Relaxed structures: P212121 ZnO2H2(010) on P63/mmc MoTe2(0001)

2 cells of ZnO2H2(010) on 7 of MoTe2(0001), with [101] along [5-4-10]; the film is strained by −1.6% and −3.7% in the plane and +3.1% along its normal. The learned potential PET-MAD placed the film on the substrate, for up to three pairs of terminations. DFT then relaxed up to 6 Å on each side of the interface, with the rest of the substrate held and the rest of the film rigid, and the same atoms of each slab alone.

The strained slab of P212121 ZnO2H2(010) alone (64 H, 64 O and 32 Zn atoms), relaxed in r2SCAN+rVV10:
160
Lattice="-1.7729 9.2123 0 -7.0916 -6.1415 0 0 0 33.6" pbc="T T F"
O -6.338 0.306 6.877
H -6.251 1.331 6.937
O -2.792 3.377 6.876
H -2.704 4.402 6.936
H -3.896 -2.743 7.283
H -0.35 0.327 7.282
O -5.966 2.8 7.261
O -2.421 5.871 7.261
Zn -4.748 -0.375 7.466
Zn -1.202 2.696 7.466
O -4.397 -2.206 7.907
O -0.852 0.865 7.907
Zn -7.784 -0.317 7.997
Zn -4.237 2.754 7.997
H -6.549 2.963 8.022
H -3.004 6.033 8.022
H -6.17 -2.414 8.106
H -2.623 0.658 8.107
O -7.109 -2.237 8.31
O -3.563 0.833 8.31
H -7.381 1.989 9.74
O -7.291 2.973 9.68
H -3.836 5.06 9.74
O -3.745 6.044 9.681
Zn -3.733 -2.442 9.763
Zn -0.187 0.629 9.762
H -7.331 -3.015 9.911
H -3.786 0.056 9.911
O -7.785 0.369 9.86
O -4.238 3.44 9.86
H -7.108 0.14 10.531
H -3.561 3.21 10.531
O -7.299 -3.738 10.575
O -3.753 -0.667 10.575
Zn -5.907 3.679 10.837
Zn -2.362 6.75 10.837
H -5.628 -3.62 10.861
H -2.082 -0.548 10.86
O -4.649 -3.637 10.979
O -1.103 -0.566 10.978
O -6.36 0.248 12.175
O -2.814 3.318 12.175
Zn -4.561 -0.451 12.319
H -6.227 1.224 12.297
Zn -1.016 2.619 12.319
H -2.681 4.294 12.297
H -4.514 -2.847 12.498
H -0.968 0.223 12.498
O -5.838 2.82 12.564
O -2.292 5.891 12.564
O -4.636 -2.181 13.224
O -1.09 0.89 13.224
H -6.473 3.04 13.291
H -2.927 6.111 13.291
H -6.266 -2.382 13.5
Zn -7.656 -0.443 13.459
H -2.72 0.689 13.5
Zn -4.11 2.628 13.459
O -7.25 -2.334 13.615
O -3.704 0.737 13.615
O -7.284 3.001 14.778
O -3.738 6.071 14.778
Zn -3.759 -2.427 14.928
Zn -0.214 0.643 14.928
H -7.417 2.026 14.911
H -3.872 5.096 14.911
H -7.353 -3.103 15.095
H -3.807 -0.032 15.095
O -7.798 0.438 15.171
O -4.252 3.509 15.171
O -7.229 -3.764 15.826
O -3.683 -0.693 15.826
H -7.165 0.213 15.898
H -3.62 3.284 15.898
H -5.601 -3.577 16.099
H -2.055 -0.506 16.099
Zn -5.985 3.695 16.06
Zn -2.439 6.766 16.06
O -4.617 -3.626 16.213
O -1.071 -0.556 16.213
O -6.36 0.248 17.382
O -2.815 3.319 17.382
Zn -4.561 -0.451 17.532
H -6.227 1.224 17.511
Zn -1.016 2.619 17.532
H -2.681 4.294 17.511
H -4.514 -2.847 17.711
H -0.968 0.223 17.711
O -5.838 2.82 17.777
O -2.292 5.891 17.777
O -4.636 -2.181 18.437
O -1.09 0.89 18.437
H -6.473 3.04 18.505
H -2.927 6.111 18.505
H -6.266 -2.382 18.713
Zn -7.656 -0.443 18.672
H -2.72 0.689 18.713
Zn -4.11 2.628 18.672
O -7.25 -2.334 18.828
O -3.704 0.737 18.828
O -7.284 3.001 19.991
O -3.738 6.071 19.991
Zn -3.759 -2.427 20.141
Zn -0.214 0.643 20.141
H -7.417 2.026 20.124
H -3.872 5.096 20.124
H -7.353 -3.103 20.308
H -3.807 -0.032 20.308
O -7.798 0.438 20.384
O -4.252 3.509 20.384
O -7.229 -3.764 21.039
O -3.683 -0.693 21.039
H -7.165 0.213 21.111
H -3.62 3.284 21.111
H -5.601 -3.577 21.313
H -2.055 -0.506 21.313
Zn -5.985 3.695 21.273
Zn -2.439 6.766 21.273
O -4.617 -3.626 21.426
O -1.071 -0.556 21.426
O -6.352 0.259 22.62
O -2.807 3.33 22.62
H -6.232 1.232 22.735
H -2.687 4.303 22.735
Zn -4.547 -0.51 22.759
Zn -1.001 2.56 22.759
O -5.874 2.863 23.02
O -2.329 5.934 23.02
H -4.403 -2.899 23.083
H -0.857 0.172 23.083
O -4.555 -2.191 23.742
O -1.009 0.88 23.742
H -6.582 3.005 23.686
H -3.036 6.076 23.686
Zn -7.668 -0.473 23.84
Zn -4.122 2.598 23.84
H -6.208 -2.37 23.859
O -7.195 -2.316 23.92
H -2.662 0.701 23.859
O -3.649 0.754 23.92
O -7.39 2.898 25.279
O -3.844 5.969 25.279
H -7.358 1.946 25.493
H -3.812 5.017 25.493
H -7.292 -3.052 25.572
Zn -3.872 -2.294 25.614
H -3.746 0.018 25.572
Zn -0.326 0.777 25.614
O -7.808 0.21 25.695
O -4.262 3.281 25.695
Zn -6.027 3.89 26.139
Zn -2.481 6.961 26.139
O -7.2 -3.645 26.337
O -3.654 -0.574 26.337
H -7.347 -0.375 26.308
H -3.801 2.696 26.308
H -5.723 -3.576 26.655
O -4.692 -3.646 26.718
O -1.146 -0.575 26.718
H -2.177 -0.506 26.655
